Relaxed structures from a DFT study of F on O's site in amorphous In-Ga oxide (In:Ga = 1:5)

They can include metastable forms and reference structures, such as a clean host or a free molecule. Learned potentials proposed many of the starting structures, and made any amorphous part.

A periodic cell (FGa60In12O107, charge +1), relaxed in r2SCAN:
180
Lattice="12.9808 0 0 0 12.9808 0 0 0 12.9808" pbc="T T T"
O 6.506 9.95 0.049
Ga 0.993 10.424 0.089
O 12.79 11.852 0.104
O 10.312 8.397 0.426
O 8.34 0.725 0.637
Ga 0.67 7.339 0.622
O 4.546 2.125 0.731
O 2.081 3.659 0.847
O 2.49 7.353 0.776
O 0.335 1.724 0.944
O 12.284 4.277 0.883
Ga 5.947 6.246 1.036
O 7.686 3.861 1.077
O 9.053 10.885 1.165
O 5.162 7.954 1.28
Ga 3.898 3.749 1.408
Ga 12.642 0.099 1.456
In 10.796 2.83 1.617
In 10.649 6.568 1.571
Ga 5.075 0.409 1.708
O 10.882 0.646 1.687
Ga 7.65 2.099 1.675
Ga 5.857 9.829 1.82
O 1.501 10.368 1.799
Ga 9.366 12.602 1.81
Ga 10.118 9.544 1.865
O 7.534 6.328 1.994
O 4.774 5.298 2.134
O 12.689 6.898 2.083
Ga 0.665 3.459 2.186
Ga 3.482 8.067 2.183
O 5.97 11.749 2.222
O 4.062 9.851 2.415
O 10.078 4.803 2.463
O 3.454 12.938 2.587
O 6.324 1.416 2.717
Ga 2.851 11.177 2.835
Ga 8.122 4.696 2.87
O 11.075 10.703 2.88
O 8.972 2.526 2.963
O 9.878 8.032 3.019
O 0.318 12.58 3.055
O 11.99 2.958 3.314
O 3.669 3.2 3.255
O 7.086 9.618 3.258
O 1.109 4.901 3.402
O 8.643 12.303 3.501
O 1.379 2.222 3.584
In 0.052 10.477 3.586
Ga 0.821 6.849 3.741
O 2.581 7.529 3.693
In 7.761 7.623 3.66
Ga 6.991 11.511 3.719
Ga 3.014 1.383 3.787
O 6.553 3.994 3.814
Ga 5.176 5.252 3.954
O 12.734 8.433 4.2
O 8.554 5.744 4.347
O 2 10.515 4.337
In 12.678 1.11 4.373
In 11.148 4.572 4.355
O 5.846 6.927 4.419
Ga 6.215 2.3 4.46
Ga 2.413 4.04 4.464
Ga 10.99 8.087 4.622
Ga 9.323 1.931 4.699
In 10.168 11.595 4.825
O 10.653 0.733 4.862
O 4.642 1.434 4.903
O 3.749 5.246 5.137
O 2.625 0.046 5.174
O 12.204 11.507 5.336
O 6.173 12.059 5.31
O 7.68 1.58 5.402
O 11.021 6.394 5.379
O 10.105 9.461 5.399
O 9.719 3.583 5.605
O 1.06 6.296 5.584
Ga 4.42 12.63 5.679
In 2.967 7.136 5.935
O 8.023 7.783 5.9
O 2.404 2.951 6.034
Ga 2.239 10.439 6.132
O 12.238 3.976 6.204
Ga 6.22 7.277 6.213
O 0.268 1.194 6.347
In 8.929 5.802 6.343
O 3.984 10.878 6.35
O 8.757 11.372 6.427
O 5.895 3.067 6.471
Ga 8.609 9.458 6.536
Ga 4.101 2.579 6.694
O 4.688 8.095 6.743
O 1.631 8.801 6.714
Ga 12.965 5.571 6.842
Ga 1.918 0.472 6.864
O 6.78 9.79 7.044
Ga 7.005 11.714 7.006
O 6.851 5.789 7.146
Ga 12.586 11.446 7.066
Ga 7.498 2.02 7.227
O 4.017 0.708 7.315
Ga 0.582 2.761 7.34
Ga 10.627 3.414 7.298
O 1.394 11.679 7.292
O 9.421 1.952 7.642
Ga 4.942 9.797 7.591
Ga 0.233 8.452 7.881
O 12.047 9.903 7.904
O 7.067 0.382 7.988
Ga 5.9 4.448 7.995
O 1.002 4.453 8.037
O 10.095 5.119 8.002
O 12.259 6.839 7.987
O 4.107 3.83 8.147
O 2.831 6.564 8.101
F 11.486 12.561 8.138
O 9.217 9.035 8.258
O 1.737 1.575 8.438
O 11.94 2.604 8.397
O 5.573 11.409 8.427
O 7.168 3.218 8.643
Ga 2.651 4.832 8.702
Ga 10.09 0.786 8.863
Ga 4.514 12.821 8.877
O 3.583 9.47 8.951
In 10.38 10.486 9.166
O 9.176 12.229 9.316
Ga 11.054 6.13 9.366
Ga 2.867 7.83 9.395
O 1.04 8.364 9.562
Ga 8.158 8.49 9.619
O 2.914 12.287 9.668
O 5.733 5.301 9.759
Ga 7.269 12.917 9.82
O 6.488 8.019 10.021
Ga 1.717 0.686 10.06
Ga 11.94 2.823 10.213
O 8.914 6.821 10.203
O 5.407 0.489 10.312
Ga 3.009 10.577 10.345
O 10.553 1.645 10.425
Ga 7.101 2.952 10.439
O 11.543 4.716 10.527
O 2.822 4.836 10.536
O 0.015 0.457 10.597
Ga 7.153 6.138 10.63
O 11.454 7.602 10.573
O 11.805 10.522 10.659
O 7.947 1.378 10.832
Ga 12.867 8.963 10.883
Ga 4.58 4.524 10.994
O 9.205 9.323 10.953
O 7.174 11.534 11.02
O 3.52 7.488 11.094
O 5.406 2.917 11.177
O 7.902 4.433 11.155
O 1.492 10.384 11.317
O 0.364 3.141 11.376
Ga 11.992 12.2 11.449
O 2.68 1.455 11.526
O 4.382 10.268 11.512
Ga 9.965 7.626 11.714
In 5.348 8.397 11.837
Ga 4.571 1.395 11.9
Ga 9.438 1.213 11.97
O 10.208 12.476 11.991
Ga 12.622 4.718 12.105
Ga 5.695 11.383 12.092
O 0.832 6.127 12.181
Ga 2.737 6.136 12.151
In 8.742 10.9 12.161
O 6.497 6.663 12.296
Ga 1.488 2.344 12.633
O 9.93 2.871 12.708
Ga 8.873 4.407 12.682
O 4.204 5.101 12.721
O 9.908 5.93 12.688
O 0.036 8.834 12.75
O 5.008 12.83 12.896

A periodic cell (FGa60In12O107, charge +1), relaxed in HSE06:
180
Lattice="12.9808 0 0 0 12.9808 0 0 0 12.9808" pbc="T T T"
O 6.44 9.919 0.072
Ga 0.985 10.423 0.078
O 12.79 11.852 0.089
O 10.317 8.38 0.42
O 8.356 0.735 0.644
Ga 0.666 7.338 0.613
O 4.548 2.116 0.728
O 2.482 7.372 0.769
O 0.336 1.69 0.945
O 2.072 3.62 0.861
O 12.294 4.236 0.892
O 7.721 3.857 1.107
Ga 5.963 6.281 1.084
O 9.064 10.887 1.118
Ga 3.893 3.741 1.388
O 5.153 7.95 1.366
Ga 12.627 0.082 1.455
In 10.798 2.822 1.635
In 10.64 6.57 1.583
Ga 5.075 0.409 1.714
O 10.876 0.64 1.693
Ga 7.67 2.098 1.693
Ga 10.104 9.54 1.844
Ga 5.827 9.82 1.846
O 1.475 10.394 1.789
Ga 9.363 12.591 1.808
O 7.558 6.335 2.008
O 4.808 5.264 2.113
O 12.684 6.882 2.065
Ga 0.668 3.448 2.196
Ga 3.456 8.087 2.187
O 5.955 11.744 2.24
O 4.024 9.871 2.402
O 10.09 4.808 2.482
O 3.45 12.95 2.59
O 6.333 1.416 2.713
Ga 2.824 11.198 2.824
Ga 8.132 4.698 2.885
O 11.06 10.685 2.87
O 8.989 2.521 2.983
O 9.861 8.036 3.007
O 0.281 12.576 3.064
O 3.663 3.204 3.245
O 11.985 2.96 3.328
O 7.067 9.609 3.271
O 1.11 4.897 3.405
O 8.643 12.263 3.49
O 1.375 2.212 3.576
In 0.031 10.477 3.585
Ga 0.812 6.85 3.728
O 2.563 7.541 3.688
In 7.76 7.621 3.674
Ga 6.983 11.498 3.725
Ga 3.018 1.397 3.791
O 6.562 3.984 3.823
Ga 5.18 5.237 3.939
O 12.713 8.431 4.166
O 1.976 10.541 4.325
In 12.669 1.12 4.361
In 11.138 4.569 4.367
O 8.551 5.742 4.365
O 5.862 6.901 4.418
Ga 6.237 2.288 4.463
Ga 2.426 4.05 4.452
Ga 10.976 8.09 4.607
Ga 9.338 1.928 4.717
In 10.156 11.581 4.827
O 10.653 0.716 4.855
O 4.656 1.442 4.9
O 3.747 5.266 5.111
O 2.644 0.058 5.176
O 12.175 11.468 5.341
O 6.177 12.062 5.316
O 7.696 1.579 5.415
O 11.01 6.399 5.362
O 10.079 9.447 5.394
O 9.731 3.579 5.621
O 1.065 6.321 5.568
Ga 4.43 12.641 5.685
In 2.967 7.151 5.915
O 8.013 7.776 5.91
O 2.433 2.95 6.008
Ga 2.233 10.459 6.112
O 12.237 3.992 6.202
Ga 6.215 7.253 6.209
O 0.277 1.218 6.322
O 3.977 10.884 6.338
In 8.938 5.818 6.351
O 8.758 11.359 6.434
O 5.918 3.05 6.489
Ga 8.597 9.45 6.548
Ga 4.12 2.579 6.684
O 4.689 8.096 6.716
O 1.631 8.82 6.697
Ga 1.913 0.481 6.845
Ga 0.015 5.568 6.819
O 6.771 9.796 7.038
Ga 7.009 11.711 7.009
Ga 12.572 11.444 7.063
Ga 7.506 2.014 7.243
O 6.861 5.782 7.151
O 4.034 0.717 7.314
Ga 0.586 2.766 7.331
Ga 10.633 3.428 7.312
O 1.377 11.693 7.263
Ga 4.936 9.801 7.571
O 9.432 1.958 7.66
Ga 0.25 8.465 7.868
O 12.044 9.901 7.908
O 7.104 0.369 8.008
Ga 5.921 4.441 8.005
O 1.037 4.456 7.994
O 10.119 5.146 8.007
O 12.308 6.834 7.972
O 4.124 3.852 8.118
O 2.831 6.588 8.083
F 11.481 12.578 8.113
O 9.182 9.03 8.278
O 1.74 1.574 8.418
O 11.961 2.641 8.396
O 5.57 11.415 8.407
O 7.176 3.211 8.662
Ga 2.674 4.854 8.667
Ga 10.072 0.773 8.874
O 3.583 9.475 8.943
Ga 4.517 12.821 8.87
In 10.376 10.457 9.162
Ga 11.155 6.114 9.349
O 9.197 12.207 9.347
Ga 2.866 7.838 9.389
O 1.038 8.373 9.553
O 2.914 12.292 9.65
Ga 8.14 8.494 9.659
O 5.734 5.287 9.777
Ga 7.253 12.924 9.846
Ga 1.728 0.694 10.045
O 6.464 8.039 10.05
Ga 11.957 2.813 10.211
O 5.405 0.485 10.307
O 8.846 6.842 10.288
Ga 3.008 10.587 10.335
O 10.556 1.658 10.414
Ga 7.094 2.961 10.457
O 11.585 4.711 10.529
O 2.821 4.86 10.494
O 11.442 7.596 10.549
O 0.026 0.453 10.569
O 11.805 10.526 10.646
Ga 7.114 6.145 10.68
O 7.955 1.387 10.836
Ga 12.866 8.972 10.87
O 9.223 9.343 10.95
Ga 4.555 4.507 10.99
O 3.503 7.499 11.093
O 7.183 11.555 11.065
O 5.388 2.904 11.164
O 7.868 4.435 11.207
O 1.496 10.389 11.312
O 0.367 3.116 11.388
Ga 12.016 12.203 11.43
O 2.678 1.442 11.526
O 4.385 10.288 11.489
Ga 9.967 7.606 11.713
In 5.321 8.415 11.831
Ga 4.567 1.386 11.906
Ga 9.449 1.233 11.972
O 10.243 12.511 11.986
Ga 12.64 4.689 12.125
Ga 2.727 6.14 12.138
In 8.813 10.952 12.111
Ga 5.699 11.369 12.125
O 0.832 6.108 12.195
O 6.406 6.665 12.32
Ga 1.485 2.313 12.647
O 9.942 2.872 12.723
Ga 8.884 4.403 12.699
O 4.131 5.052 12.709
O 9.929 5.915 12.705
O 0.043 8.828 12.729
O 5.019 12.829 12.902

A periodic cell (FGa60In12O107, charge -1), relaxed in r2SCAN:
180
Lattice="12.9808 0 0 0 12.9808 0 0 0 12.9808" pbc="T T T"
Ga 1.04 10.491 0.034
O 4.686 12.771 0.004
O 6.281 9.811 0.14
O 12.68 11.788 0.093
O 10.471 8.367 0.395
O 8.409 0.819 0.647
Ga 0.695 7.39 0.568
O 4.627 2.144 0.743
O 2.129 3.633 0.846
O 2.515 7.349 0.783
O 0.345 1.72 0.894
O 12.295 4.276 0.852
Ga 5.892 6.206 0.933
O 9.101 10.874 1.042
O 7.68 3.836 1.051
Ga 12.618 0.097 1.388
Ga 3.914 3.692 1.489
In 10.678 6.553 1.532
O 5.192 7.843 1.535
In 10.751 2.836 1.584
O 10.871 0.641 1.677
Ga 7.617 2.099 1.696
Ga 9.342 12.576 1.742
Ga 5.048 0.396 1.765
Ga 10.128 9.53 1.78
O 1.463 10.372 1.771
O 7.484 6.282 1.946
Ga 5.792 9.716 1.917
O 12.725 6.923 2.033
O 4.752 5.244 2.135
Ga 0.662 3.415 2.155
Ga 3.478 8.009 2.233
O 5.928 11.712 2.251
O 3.997 9.822 2.438
O 10.109 4.808 2.474
O 3.402 12.931 2.591
O 6.336 1.382 2.751
Ga 8.121 4.688 2.831
Ga 2.81 11.173 2.811
O 11.039 10.663 2.88
O 8.944 2.563 2.985
O 9.839 8.023 2.97
O 0.303 12.573 2.986
O 11.984 2.913 3.261
O 3.667 3.176 3.322
O 7.059 9.599 3.315
O 1.044 4.883 3.399
In 0.025 10.475 3.541
O 8.637 12.259 3.46
O 1.378 2.197 3.554
In 7.721 7.588 3.607
O 6.551 3.974 3.75
Ga 0.794 6.853 3.737
O 2.538 7.536 3.724
Ga 6.98 11.496 3.74
Ga 3.008 1.351 3.828
Ga 5.177 5.232 3.958
O 12.713 8.427 4.164
In 12.643 1.067 4.32
In 11.237 4.555 4.333
O 8.509 5.737 4.32
O 1.956 10.526 4.316
O 5.848 6.896 4.45
Ga 2.383 4.069 4.452
Ga 10.963 8.071 4.548
Ga 6.178 2.357 4.56
Ga 9.305 1.954 4.702
O 10.604 0.717 4.842
O 4.702 1.285 4.798
In 10.154 11.562 4.801
O 3.696 5.299 5.091
O 2.658 0.033 5.211
O 10.997 6.389 5.32
O 12.209 11.574 5.283
O 10.152 9.442 5.393
O 6.281 11.966 5.419
O 7.676 1.664 5.532
O 9.787 3.574 5.585
O 1.034 6.3 5.591
Ga 4.497 12.608 5.708
O 8.034 7.807 5.886
O 2.365 3.01 6.027
In 2.942 7.15 5.955
Ga 2.274 10.414 6.092
O 0.322 1.296 6.238
O 5.644 3.295 6.249
O 12.295 4.03 6.195
Ga 6.253 7.256 6.231
O 4.042 10.804 6.239
In 8.957 5.774 6.294
O 8.825 11.285 6.514
Ga 8.756 9.358 6.637
Ga 4.015 2.651 6.748
O 4.717 8.097 6.729
O 1.611 8.803 6.714
Ga 1.878 0.463 6.836
Ga 12.96 5.632 6.911
Ga 12.649 11.475 7.008
O 6.908 5.769 7.126
Ga 7.08 11.618 7.159
O 1.466 11.655 7.232
O 4.133 0.797 7.281
Ga 0.656 2.825 7.288
Ga 10.715 3.404 7.274
Ga 7.806 1.807 7.383
O 6.899 9.682 7.445
Ga 4.931 9.783 7.601
O 9.644 1.863 7.662
O 12.033 9.99 7.837
Ga 5.902 4.412 7.879
O 10.095 5.068 7.941
Ga 0.157 8.513 7.871
O 12.192 6.893 8.009
O 1.048 4.511 8.053
F 12.189 12.916 8.077
O 7.313 0.231 8.164
O 4.089 3.853 8.212
O 2.8 6.642 8.151
O 5.486 11.472 8.319
O 1.776 1.584 8.384
O 12.052 2.676 8.388
O 9.394 9.049 8.363
O 7.086 3.083 8.51
Ga 10.439 0.627 8.835
Ga 2.671 4.91 8.762
O 3.522 9.527 8.898
In 10.265 10.939 8.882
Ga 4.534 12.922 8.851
Ga 10.793 6.142 9.414
Ga 2.75 7.941 9.421
Ga 7.895 9.178 9.469
O 2.93 12.361 9.548
O 0.942 8.513 9.585
O 5.813 5.283 9.668
O 8.162 11.08 9.687
O 6.541 8.012 9.836
Ga 1.717 0.693 10.028
O 9.047 6.629 10.107
Ga 7.186 12.749 10.063
Ga 11.939 2.912 10.196
O 5.405 0.466 10.345
Ga 3.131 10.697 10.32
O 10.616 1.68 10.38
Ga 7.083 2.909 10.351
Ga 7.253 6.225 10.448
O 11.518 4.747 10.541
O 2.914 4.907 10.585
O 11.605 10.482 10.63
O 0.069 0.463 10.687
O 8.02 1.377 10.689
O 11.373 7.522 10.678
Ga 12.59 8.896 10.843
Ga 4.7 4.581 10.982
O 5.395 2.898 11.139
O 7.851 4.392 11.086
O 3.499 7.618 11.091
O 8.711 9.008 11.249
O 4.722 10.388 11.154
O 0.406 3.204 11.333
O 1.706 10.76 11.387
Ga 11.998 12.15 11.381
O 2.694 1.503 11.479
In 5.456 8.437 11.629
Ga 9.78 7.567 11.7
O 7.218 12.105 11.829
O 10.208 12.522 11.848
Ga 9.443 1.255 11.902
Ga 4.551 1.382 11.929
In 8.861 10.885 11.969
Ga 12.642 4.763 12.08
Ga 2.808 6.201 12.143
O 0.884 6.141 12.164
O 6.537 6.706 12.186
Ga 5.663 11.384 12.373
Ga 1.487 2.361 12.585
Ga 8.805 4.386 12.616
O 0.183 8.88 12.614
O 9.947 2.905 12.652
O 4.346 5.234 12.694
O 9.771 5.932 12.729

A periodic cell (FGa60In12O107, charge -1), relaxed in HSE06:
180
Lattice="12.9808 0 0 0 12.9808 0 0 0 12.9808" pbc="T T T"
Ga 1.04 10.492 0.027
O 4.701 12.771 0.007
O 6.229 9.796 0.149
O 12.696 11.803 0.074
O 10.487 8.353 0.41
Ga 0.69 7.387 0.562
O 8.418 0.813 0.656
O 4.616 2.135 0.74
O 2.133 3.619 0.847
O 2.509 7.369 0.773
O 0.366 1.699 0.896
O 12.307 4.242 0.854
Ga 5.882 6.221 0.942
O 9.123 10.873 1.031
O 7.705 3.826 1.071
Ga 12.618 0.093 1.386
Ga 3.911 3.675 1.496
In 10.754 2.834 1.597
In 10.67 6.554 1.55
O 5.182 7.834 1.587
O 10.875 0.642 1.668
Ga 7.635 2.091 1.713
Ga 9.351 12.571 1.746
Ga 5.048 0.391 1.771
Ga 10.129 9.524 1.78
O 1.444 10.402 1.769
Ga 5.771 9.709 1.931
O 7.474 6.28 1.956
O 12.722 6.901 2.018
O 4.766 5.217 2.122
Ga 0.671 3.414 2.159
Ga 3.458 8.021 2.231
O 5.918 11.703 2.264
O 3.973 9.828 2.425
O 10.111 4.808 2.482
O 3.402 12.934 2.6
O 6.337 1.382 2.743
Ga 8.116 4.691 2.834
Ga 2.797 11.182 2.806
O 11.037 10.647 2.881
O 8.96 2.549 2.998
O 9.823 8.022 2.966
O 0.267 12.577 2.998
O 11.982 2.928 3.271
O 3.66 3.173 3.324
O 7.045 9.587 3.318
O 1.06 4.883 3.397
O 1.375 2.189 3.544
In 0.015 10.478 3.543
O 8.638 12.228 3.454
In 7.713 7.581 3.611
Ga 0.788 6.851 3.731
O 2.523 7.546 3.719
Ga 6.975 11.484 3.742
Ga 3.006 1.356 3.834
O 6.552 3.968 3.754
Ga 5.181 5.231 3.947
O 12.694 8.423 4.133
In 12.628 1.087 4.305
In 11.21 4.551 4.344
O 8.506 5.733 4.326
O 1.941 10.55 4.313
Ga 2.395 4.079 4.449
O 5.862 6.88 4.454
Ga 10.951 8.074 4.542
Ga 6.181 2.358 4.573
Ga 9.308 1.947 4.716
O 10.601 0.704 4.83
O 4.709 1.284 4.789
In 10.148 11.55 4.801
O 3.695 5.319 5.071
O 2.67 0.052 5.23
O 10.982 6.39 5.303
O 12.187 11.535 5.283
O 10.13 9.432 5.389
O 6.279 11.967 5.417
O 7.681 1.672 5.549
O 9.791 3.564 5.596
O 1.03 6.319 5.586
Ga 4.504 12.627 5.725
In 2.935 7.159 5.945
O 8.029 7.798 5.896
O 2.378 3.017 6.016
Ga 2.267 10.428 6.085
O 0.316 1.331 6.21
O 5.642 3.3 6.25
O 12.285 4.051 6.198
Ga 6.248 7.25 6.231
O 4.029 10.819 6.235
In 8.95 5.788 6.295
O 8.825 11.281 6.508
Ga 8.741 9.359 6.641
O 4.711 8.101 6.706
O 1.606 8.816 6.708
Ga 1.838 0.468 6.818
Ga 4.018 2.655 6.754
Ga 12.968 5.639 6.906
Ga 12.627 11.454 7.001
O 6.906 5.766 7.126
Ga 7.083 11.618 7.152
O 1.438 11.665 7.213
O 4.182 0.819 7.287
Ga 0.656 2.84 7.279
Ga 10.714 3.418 7.283
Ga 7.814 1.8 7.4
O 6.888 9.69 7.416
Ga 4.93 9.793 7.577
O 9.649 1.872 7.681
O 12.028 9.982 7.849
Ga 5.914 4.406 7.881
O 10.088 5.085 7.938
Ga 0.16 8.512 7.87
O 1.07 4.52 8.028
O 12.202 6.892 8.007
F 12.131 12.935 7.99
O 2.802 6.659 8.141
O 7.341 0.217 8.177
O 4.096 3.872 8.202
O 5.488 11.48 8.297
O 1.774 1.577 8.361
O 12.062 2.713 8.389
O 9.384 9.059 8.365
O 7.081 3.07 8.521
Ga 2.683 4.929 8.748
Ga 10.428 0.621 8.845
Ga 4.55 12.926 8.848
O 3.533 9.533 8.892
In 10.264 10.932 8.895
Ga 10.791 6.135 9.427
Ga 2.75 7.955 9.411
Ga 7.923 9.17 9.506
O 2.944 12.366 9.537
O 0.942 8.514 9.582
O 5.829 5.274 9.681
O 8.166 11.069 9.705
O 6.566 8.014 9.855
Ga 1.725 0.691 10.012
O 9.05 6.619 10.137
Ga 7.194 12.746 10.075
Ga 11.938 2.914 10.195
O 5.415 0.46 10.347
Ga 3.152 10.706 10.312
O 10.622 1.68 10.382
Ga 7.077 2.909 10.364
Ga 7.254 6.221 10.475
O 0.069 0.429 10.626
O 11.528 4.745 10.553
O 2.92 4.927 10.567
O 11.615 10.477 10.628
O 8.02 1.378 10.706
O 11.374 7.52 10.677
Ga 12.591 8.891 10.838
Ga 4.695 4.582 10.981
O 5.382 2.894 11.135
O 7.84 4.385 11.117
O 3.5 7.631 11.079
O 4.746 10.397 11.13
O 0.402 3.184 11.339
O 8.743 9.015 11.271
O 1.75 10.75 11.402
Ga 12.001 12.147 11.369
O 2.689 1.492 11.474
In 5.449 8.444 11.61
Ga 9.796 7.56 11.717
O 7.222 12.087 11.834
O 10.214 12.524 11.839
Ga 9.448 1.254 11.91
Ga 4.547 1.377 11.931
In 8.873 10.896 11.969
Ga 12.658 4.743 12.09
Ga 2.811 6.216 12.132
O 0.89 6.127 12.176
O 6.518 6.724 12.198
Ga 5.663 11.379 12.374
Ga 1.492 2.349 12.59
Ga 8.815 4.379 12.632
O 0.191 8.879 12.605
O 9.949 2.897 12.671
O 4.336 5.251 12.679
O 9.771 5.929 12.752

A periodic cell (Ga60In12O108), relaxed in r2SCAN:
180
Lattice="12.9808 0 0 0 12.9808 0 0 0 12.9808" pbc="T T T"
O 4.785 12.792 0.009
Ga 1.043 10.489 0.075
O 12.745 11.853 0.064
O 6.359 9.834 0.161
O 10.427 8.366 0.384
O 8.366 0.78 0.602
Ga 0.7 7.361 0.641
O 4.567 2.137 0.764
O 2.517 7.304 0.831
O 0.405 1.702 0.939
O 2.118 3.668 0.892
O 12.293 4.24 0.881
Ga 5.879 6.168 0.923
O 7.667 3.822 1.033
O 9.135 10.886 1.015
Ga 12.61 0.102 1.417
Ga 3.904 3.688 1.536
In 10.636 6.553 1.537
O 5.19 7.844 1.456
O 10.85 0.637 1.614
In 10.72 2.833 1.585
Ga 7.591 2.08 1.663
Ga 9.315 12.583 1.736
Ga 5.03 0.382 1.793
Ga 10.126 9.528 1.783
O 1.463 10.386 1.811
O 7.467 6.257 1.935
Ga 5.794 9.724 1.915
O 12.695 6.879 2.073
Ga 0.639 3.363 2.191
O 4.713 5.255 2.168
Ga 3.512 7.956 2.26
O 5.9 11.701 2.289
O 10.099 4.795 2.479
O 4.008 9.775 2.485
O 3.383 12.904 2.627
O 6.317 1.383 2.747
Ga 8.106 4.667 2.828
O 11.052 10.649 2.88
Ga 2.829 11.13 2.86
O 8.922 2.539 2.951
O 9.833 8.021 2.968
O 0.263 12.57 3.022
O 11.964 2.855 3.263
O 7.057 9.59 3.313
O 3.625 3.155 3.356
O 8.616 12.249 3.445
O 0.959 4.842 3.474
O 1.347 2.172 3.65
In 7.687 7.577 3.581
In 0.028 10.475 3.593
O 6.526 3.959 3.746
O 2.546 7.491 3.741
Ga 0.792 6.838 3.774
Ga 6.966 11.48 3.77
Ga 2.984 1.322 3.861
Ga 5.154 5.213 3.986
O 12.738 8.416 4.181
In 11.316 4.558 4.291
O 8.464 5.739 4.306
In 12.618 1.023 4.397
O 5.794 6.897 4.442
O 1.962 10.527 4.38
Ga 2.35 4.044 4.493
Ga 10.982 8.052 4.533
Ga 6.148 2.349 4.567
Ga 9.295 1.97 4.676
O 10.57 0.711 4.841
O 4.678 1.257 4.809
In 10.146 11.55 4.777
O 3.671 5.262 5.124
O 2.614 0.035 5.291
O 11.001 6.364 5.295
O 12.188 11.574 5.32
O 10.205 9.422 5.394
O 6.221 11.917 5.442
O 7.673 1.69 5.525
O 9.813 3.606 5.511
O 1.047 6.28 5.635
O 7.992 7.82 5.824
Ga 4.469 12.609 5.763
In 2.966 7.141 5.965
O 2.318 2.975 6.081
O 5.598 3.295 6.244
O 12.326 3.986 6.234
Ga 6.232 7.254 6.218
Ga 2.206 10.432 6.178
In 8.952 5.8 6.261
O 0.174 1.183 6.4
O 3.963 10.864 6.409
O 8.733 11.213 6.373
Ga 8.762 9.333 6.564
O 4.718 8.117 6.74
O 1.664 8.766 6.75
Ga 3.996 2.618 6.797
Ga 1.806 0.396 6.898
Ga 0.025 5.588 6.957
O 6.901 5.769 7.11
Ga 12.458 11.496 7.097
Ga 10.701 3.479 7.199
Ga 7.086 11.595 7.154
O 4.189 0.785 7.326
Ga 0.694 2.796 7.289
O 1.301 11.636 7.323
Ga 7.82 1.82 7.37
O 6.898 9.646 7.527
O 9.661 1.947 7.622
Ga 4.924 9.782 7.666
O 12.075 9.834 7.808
Ga 5.894 4.41 7.875
O 10.099 5.094 7.92
Ga 0.242 8.426 7.903
O 12.226 6.836 8.044
O 7.36 0.223 8.114
O 1.024 4.45 8.143
O 4.085 3.826 8.246
O 2.814 6.594 8.173
O 11.199 12.312 8.218
O 9.343 8.833 8.264
O 1.8 1.562 8.397
O 12.025 2.59 8.422
O 5.562 11.452 8.424
O 7.074 3.072 8.501
Ga 10.879 1.036 8.689
Ga 2.671 4.874 8.814
Ga 4.564 12.901 8.893
O 3.546 9.495 8.958
In 10.431 10.455 9.009
Ga 10.814 6.17 9.401
Ga 7.845 9.211 9.355
Ga 2.821 7.882 9.46
O 8.437 11.114 9.517
O 1.006 8.426 9.625
O 2.958 12.331 9.587
O 5.816 5.298 9.659
O 6.547 8.04 9.889
Ga 1.752 0.676 10.048
Ga 7.262 12.751 9.972
O 9.075 6.593 10.124
O 5.455 0.499 10.35
Ga 7.085 2.89 10.345
Ga 11.949 2.995 10.262
O 0.02 0.377 10.417
O 10.648 1.724 10.387
Ga 7.267 6.232 10.443
Ga 3.111 10.661 10.366
O 11.57 4.793 10.555
O 2.926 4.882 10.637
O 8.043 1.366 10.668
O 11.39 7.561 10.652
O 11.705 10.422 10.686
Ga 12.708 8.83 10.912
Ga 4.733 4.6 11
O 7.858 4.378 11.063
O 3.538 7.579 11.137
O 8.827 9.046 11.102
O 5.414 2.912 11.17
O 4.647 10.346 11.28
O 0.421 3.189 11.385
O 1.639 10.681 11.379
Ga 12.048 12.141 11.352
O 2.69 1.468 11.512
O 7.242 11.956 11.637
Ga 9.792 7.562 11.68
In 5.48 8.422 11.707
O 10.242 12.512 11.735
Ga 9.455 1.238 11.879
Ga 4.582 1.389 11.937
In 8.931 10.861 11.949
Ga 12.665 4.769 12.137
O 0.888 6.152 12.195
Ga 2.822 6.186 12.191
O 6.583 6.685 12.192
Ga 5.703 11.378 12.359
Ga 1.539 2.378 12.638
O 9.939 2.889 12.642
Ga 8.798 4.38 12.6
O 4.387 5.238 12.719
O 9.794 5.913 12.717
O 0.181 8.863 12.707
